Relaxed structures from a DFT study of cyclo[CH(SiCl2)CHCHCHCH] adsorbed on Si-terminated TaSi2(10-12)

They can include metastable forms and reference structures, such as a clean host or a free molecule. Learned potentials proposed many of the starting structures, and made any amorphous part.

A slab (C5Cl2H5Si61Ta27), relaxed in rev-vdW-DF2 with the first 45 atoms held:
100
Lattice="14.3049 0 0 -4.6427 10.6756 0 0 0 25" pbc="T T F"
Si 10.787 1.638 6
Si 6.519 2.264 6.038
Si -0.298 5.197 6
Si 9.74 5.822 6.038
Si 2.923 8.755 6
Si -1.344 9.381 6.038
Si 13.721 0.529 6.488
Si 2.636 4.087 6.488
Si 5.857 7.646 6.488
Ta 8.317 0.564 6.88
Si 4.068 1.101 6.86
Ta 11.538 4.123 6.88
Si 7.289 4.66 6.86
Ta 0.454 7.681 6.88
Si 10.509 8.218 6.86
Ta 0.257 3.004 7.31
Ta 3.478 6.563 7.31
Ta 6.698 10.121 7.31
Ta 1.67 0.107 7.74
Ta 4.891 3.665 7.74
Ta 8.112 7.224 7.74
Si 9.069 3.049 7.759
Si -2.015 6.607 7.759
Si 1.205 10.166 7.759
Si 12.182 1.921 8.132
Si 1.098 5.48 8.132
Si 4.319 9.038 8.132
Si 6.761 2.045 8.581
Si 2.493 2.671 8.62
Si 9.981 5.604 8.581
Si 5.714 6.229 8.62
Si -1.103 9.162 8.581
Si 8.935 9.788 8.62
Si 9.695 0.936 9.069
Si -1.389 4.494 9.069
Si 1.831 8.053 9.069
Si 0.042 1.508 9.442
Si 3.263 5.067 9.442
Si 6.483 8.625 9.442
Ta 4.291 0.971 9.461
Ta 7.512 4.53 9.461
Ta 10.733 8.088 9.461
Ta 10.536 3.411 9.891
Ta -0.548 6.97 9.891
Ta 2.672 10.528 9.891
Ta 11.952 0.509 10.291
Si 5.053 3.443 10.32
Ta 0.86 4.074 10.3
Si 8.281 7.01 10.338
Ta 4.093 7.633 10.296
Si -2.823 10.56 10.303
Si 8.172 2.33 10.691
Si 11.394 5.87 10.727
Si 0.314 9.444 10.681
Si 2.692 2.444 11.21
Si 12.778 3.074 11.163
Si 1.693 6.646 11.165
Si 9.152 9.555 11.25
Si 4.898 10.209 11.164
Si 5.906 5.999 11.305
Si 5.633 1.355 11.72
Si -2.2 8.486 11.677
Si 8.859 4.901 11.823
Ta 0.293 1.392 12.016
Ta 3.486 4.964 12.015
Ta 6.713 8.574 11.982
Si 10.419 1.918 12.225
Si -0.658 5.462 12.213
Si 2.527 9.039 12.201
Ta 3.321 0.22 12.375
Ta 6.505 3.738 12.437
Ta 9.799 7.329 12.504
Ta 7.908 0.899 12.795
Ta 0.073 8.05 12.83
Si 12.193 0.241 12.938
Si 1.147 3.822 12.941
Ta 11.198 4.478 12.897
Si 4.321 7.396 12.928
Si 4.034 2.649 13.216
Si 7.381 6.44 13.239
Si -3.701 9.805 13.227
Si 12.826 2.59 13.544
Si 1.668 6.198 13.57
Si -2.123 6.954 13.556
Si 4.892 9.759 13.575
Si 1.02 10.435 13.624
Si 8.848 3.25 13.656
H 4.965 4.78 14.923
C 6.049 4.722 14.981
C 6.935 5.928 15.046
Si 9.689 6.471 15.024
C 6.771 3.578 15.198
H 6.351 2.579 15.317
C 8.234 3.89 15.396
Cl 11.26 4.94 15.547
H 6.492 6.79 15.568
C 8.24 5.41 15.69
H 8.721 3.297 16.184
Cl 9.957 7.894 16.554
H 8.203 5.553 16.786

A slab (C5Cl2H5Si61Ta27), relaxed in rev-vdW-DF2 with the first 45 atoms held:
100
Lattice="14.3049 0 0 -4.6427 10.6756 0 0 0 25" pbc="T T F"
Si 10.787 1.638 6
Si 6.519 2.264 6.038
Si -0.298 5.197 6
Si 9.74 5.822 6.038
Si 2.923 8.755 6
Si -1.344 9.381 6.038
Si 13.721 0.529 6.488
Si 2.636 4.087 6.488
Si 5.857 7.646 6.488
Ta 8.317 0.564 6.88
Si 4.068 1.101 6.86
Ta 11.538 4.123 6.88
Si 7.289 4.66 6.86
Ta 0.454 7.681 6.88
Si 10.509 8.218 6.86
Ta 0.257 3.004 7.31
Ta 3.478 6.563 7.31
Ta 6.698 10.121 7.31
Ta 1.67 0.107 7.74
Ta 4.891 3.665 7.74
Ta 8.112 7.224 7.74
Si 9.069 3.049 7.759
Si -2.015 6.607 7.759
Si 1.205 10.166 7.759
Si 12.182 1.921 8.132
Si 1.098 5.48 8.132
Si 4.319 9.038 8.132
Si 6.761 2.045 8.581
Si 2.493 2.671 8.62
Si 9.981 5.604 8.581
Si 5.714 6.229 8.62
Si -1.103 9.162 8.581
Si 8.935 9.788 8.62
Si 9.695 0.936 9.069
Si -1.389 4.494 9.069
Si 1.831 8.053 9.069
Si 0.042 1.508 9.442
Si 3.263 5.067 9.442
Si 6.483 8.625 9.442
Ta 4.291 0.971 9.461
Ta 7.512 4.53 9.461
Ta 10.733 8.088 9.461
Ta 10.536 3.411 9.891
Ta -0.548 6.97 9.891
Ta 2.672 10.528 9.891
Ta 11.959 0.511 10.296
Si 5.054 3.442 10.306
Ta 0.865 4.073 10.294
Si 8.277 7.002 10.315
Ta 4.078 7.635 10.297
Si -2.792 10.561 10.333
Si 8.184 2.322 10.68
Si 11.394 5.888 10.687
Si 0.3 9.439 10.703
Si 2.672 2.447 11.23
Si 12.771 3.076 11.158
Si 5.909 6.002 11.21
Si 1.686 6.639 11.157
Si 4.918 10.209 11.164
Si 9.121 9.55 11.323
Si 5.678 1.347 11.712
Si 8.858 4.912 11.714
Si -2.251 8.465 11.835
Ta 0.277 1.436 11.997
Ta 3.494 4.994 12.009
Ta 6.702 8.516 12.016
Si 10.395 1.906 12.199
Si -0.674 5.47 12.203
Si 2.576 9.011 12.157
Ta 3.352 0.254 12.434
Ta 6.569 3.778 12.368
Ta 9.736 7.287 12.426
Ta 7.94 0.924 12.831
Ta 11.127 4.434 12.772
Si 12.185 0.27 12.934
Si 1.101 3.826 12.947
Si 4.359 7.386 12.943
Ta 0.054 8.081 12.894
Si 4.213 2.785 13.099
Si 7.265 6.217 13.21
Si -3.656 9.948 13.249
Si 12.763 2.634 13.572
Si 8.898 3.309 13.622
Si 1.681 6.206 13.56
Si 4.894 9.748 13.572
Si 1.172 10.367 13.578
Si -2.217 6.72 13.676
H 8.315 8.477 14.841
C 9.377 8.264 14.948
Si -0.917 9.015 15.146
C -3.888 9.344 15.075
Cl 3.363 0.574 15.18
C 9.915 7.022 15.168
H 9.349 6.096 15.263
C -2.914 7.128 15.445
C -2.685 8.616 15.744
H -4.226 10.208 15.667
H -2.532 6.436 16.209
H -2.719 8.815 16.83
Cl 0.252 8.738 16.875

A slab (C5Cl2H5Si61Ta27), relaxed in rev-vdW-DF2 with the first 45 atoms held:
100
Lattice="14.3049 0 0 -4.6427 10.6756 0 0 0 25" pbc="T T F"
Si 10.787 1.638 6
Si 6.519 2.264 6.038
Si -0.298 5.197 6
Si 9.74 5.822 6.038
Si 2.923 8.755 6
Si -1.344 9.381 6.038
Si 13.721 0.529 6.488
Si 2.636 4.087 6.488
Si 5.857 7.646 6.488
Ta 8.317 0.564 6.88
Si 4.068 1.101 6.86
Ta 11.538 4.123 6.88
Si 7.289 4.66 6.86
Ta 0.454 7.681 6.88
Si 10.509 8.218 6.86
Ta 0.257 3.004 7.31
Ta 3.478 6.563 7.31
Ta 6.698 10.121 7.31
Ta 1.67 0.107 7.74
Ta 4.891 3.665 7.74
Ta 8.112 7.224 7.74
Si 9.069 3.049 7.759
Si -2.015 6.607 7.759
Si 1.205 10.166 7.759
Si 12.182 1.921 8.132
Si 1.098 5.48 8.132
Si 4.319 9.038 8.132
Si 6.761 2.045 8.581
Si 2.493 2.671 8.62
Si 9.981 5.604 8.581
Si 5.714 6.229 8.62
Si -1.103 9.162 8.581
Si 8.935 9.788 8.62
Si 9.695 0.936 9.069
Si -1.389 4.494 9.069
Si 1.831 8.053 9.069
Si 0.042 1.508 9.442
Si 3.263 5.067 9.442
Si 6.483 8.625 9.442
Ta 4.291 0.971 9.461
Ta 7.512 4.53 9.461
Ta 10.733 8.088 9.461
Ta 10.536 3.411 9.891
Ta -0.548 6.97 9.891
Ta 2.672 10.528 9.891
Ta 11.961 0.51 10.302
Si 5.045 3.441 10.306
Ta 0.867 4.068 10.291
Si 8.272 7.007 10.303
Ta 4.081 7.637 10.297
Si -2.81 10.584 10.309
Si 8.18 2.328 10.692
Si 11.4 5.877 10.7
Si 0.327 9.442 10.676
Si 12.782 3.077 11.14
Si 5.9 5.997 11.194
Si 1.701 6.635 11.165
Si 4.91 10.205 11.174
Si 2.707 2.47 11.256
Si 9.133 9.576 11.373
Si 5.669 1.368 11.711
Si 8.878 4.92 11.711
Si -2.232 8.488 11.743
Ta 0.299 1.42 12.031
Ta 3.508 4.964 12.028
Ta 6.704 8.52 12.009
Si 10.396 1.919 12.21
Si -0.655 5.493 12.225
Si 2.552 9.043 12.202
Ta 3.368 0.24 12.352
Ta 6.552 3.786 12.373
Ta 9.704 7.31 12.404
Ta 7.922 0.917 12.839
Ta 0.082 8.051 12.79
Si 12.158 0.278 12.942
Si 1.133 3.84 12.934
Ta 11.166 4.488 12.885
Si 4.354 7.376 12.941
Si 4.157 2.665 13.24
Si 7.246 6.212 13.183
Si -3.527 9.9 13.305
Si 12.842 2.68 13.528
Si 8.87 3.306 13.582
Si 1.692 6.226 13.574
Si -2.241 6.91 13.592
Si 4.855 9.727 13.583
Si 1.018 10.419 13.608
H 8.355 8.781 14.731
C 9.293 8.273 14.956
C -3.686 8.989 15.017
C -2.709 7.794 15.287
Si 11.334 4.927 15.487
C 9.375 7.01 15.47
H 8.519 6.349 15.628
H -3.656 9.727 15.843
H -1.816 8.079 15.856
C 10.742 6.7 15.973
Cl -1.001 4.939 16.306
Cl 10.298 3.651 16.818
H 10.759 6.765 17.081

A slab (C5Cl2H5Si61Ta27), relaxed in rev-vdW-DF2 with the first 45 atoms held:
100
Lattice="14.3049 0 0 -4.6427 10.6756 0 0 0 25" pbc="T T F"
Si 10.787 1.638 6
Si 6.519 2.264 6.038
Si -0.298 5.197 6
Si 9.74 5.822 6.038
Si 2.923 8.755 6
Si -1.344 9.381 6.038
Si 13.721 0.529 6.488
Si 2.636 4.087 6.488
Si 5.857 7.646 6.488
Ta 8.317 0.564 6.88
Si 4.068 1.101 6.86
Ta 11.538 4.123 6.88
Si 7.289 4.66 6.86
Ta 0.454 7.681 6.88
Si 10.509 8.218 6.86
Ta 0.257 3.004 7.31
Ta 3.478 6.563 7.31
Ta 6.698 10.121 7.31
Ta 1.67 0.107 7.74
Ta 4.891 3.665 7.74
Ta 8.112 7.224 7.74
Si 9.069 3.049 7.759
Si -2.015 6.607 7.759
Si 1.205 10.166 7.759
Si 12.182 1.921 8.132
Si 1.098 5.48 8.132
Si 4.319 9.038 8.132
Si 6.761 2.045 8.581
Si 2.493 2.671 8.62
Si 9.981 5.604 8.581
Si 5.714 6.229 8.62
Si -1.103 9.162 8.581
Si 8.935 9.788 8.62
Si 9.695 0.936 9.069
Si -1.389 4.494 9.069
Si 1.831 8.053 9.069
Si 0.042 1.508 9.442
Si 3.263 5.067 9.442
Si 6.483 8.625 9.442
Ta 4.291 0.971 9.461
Ta 7.512 4.53 9.461
Ta 10.733 8.088 9.461
Ta 10.536 3.411 9.891
Ta -0.548 6.97 9.891
Ta 2.672 10.528 9.891
Ta 11.942 0.52 10.296
Si 5.063 3.46 10.319
Ta 0.865 4.072 10.301
Si 8.259 7.01 10.3
Ta 4.087 7.629 10.309
Si -2.836 10.551 10.297
Si 8.182 2.335 10.691
Si 11.395 5.897 10.686
Si 0.317 9.411 10.716
Si 2.68 2.439 11.225
Si 12.781 3.074 11.154
Si 1.689 6.644 11.186
Si 9.126 9.573 11.214
Si 4.914 10.197 11.164
Si 5.929 6.013 11.255
Si 8.876 4.951 11.698
Si -2.216 8.477 11.691
Si 5.643 1.383 11.752
Ta 0.271 1.404 12.003
Ta 3.505 4.96 12.026
Ta 6.723 8.525 12.025
Si 10.423 1.909 12.179
Si -0.633 5.43 12.204
Si 2.572 9.046 12.231
Ta 3.29 0.21 12.379
Ta 6.574 3.803 12.402
Ta 9.745 7.365 12.382
Ta 7.945 0.971 12.837
Ta 11.148 4.447 12.807
Si 12.219 0.256 12.941
Ta 0.021 8.001 12.903
Si 1.184 3.759 12.956
Si 4.368 7.365 12.967
Si -3.738 9.793 13.201
Si 4.076 2.687 13.331
Si 7.352 6.236 13.253
Si -2.276 6.77 13.475
Si 0.987 10.341 13.546
Si 12.774 2.632 13.556
Si 8.959 3.359 13.556
Si 1.703 6.188 13.578
Si 4.924 9.78 13.559
Si 3.107 0.007 14.958
H 6.498 3.665 15.046
C 6.049 2.664 15.126
H 7.857 1.414 15.22
C 6.754 1.483 15.155
C 4.593 2.422 15.271
C 5.833 0.334 15.374
Cl -0.857 8.585 15.541
C 4.498 0.975 15.816
H 4.041 3.179 15.847
H 1.564 10.207 16.025
Cl 1.434 0.296 16.22
H 4.395 0.972 16.916
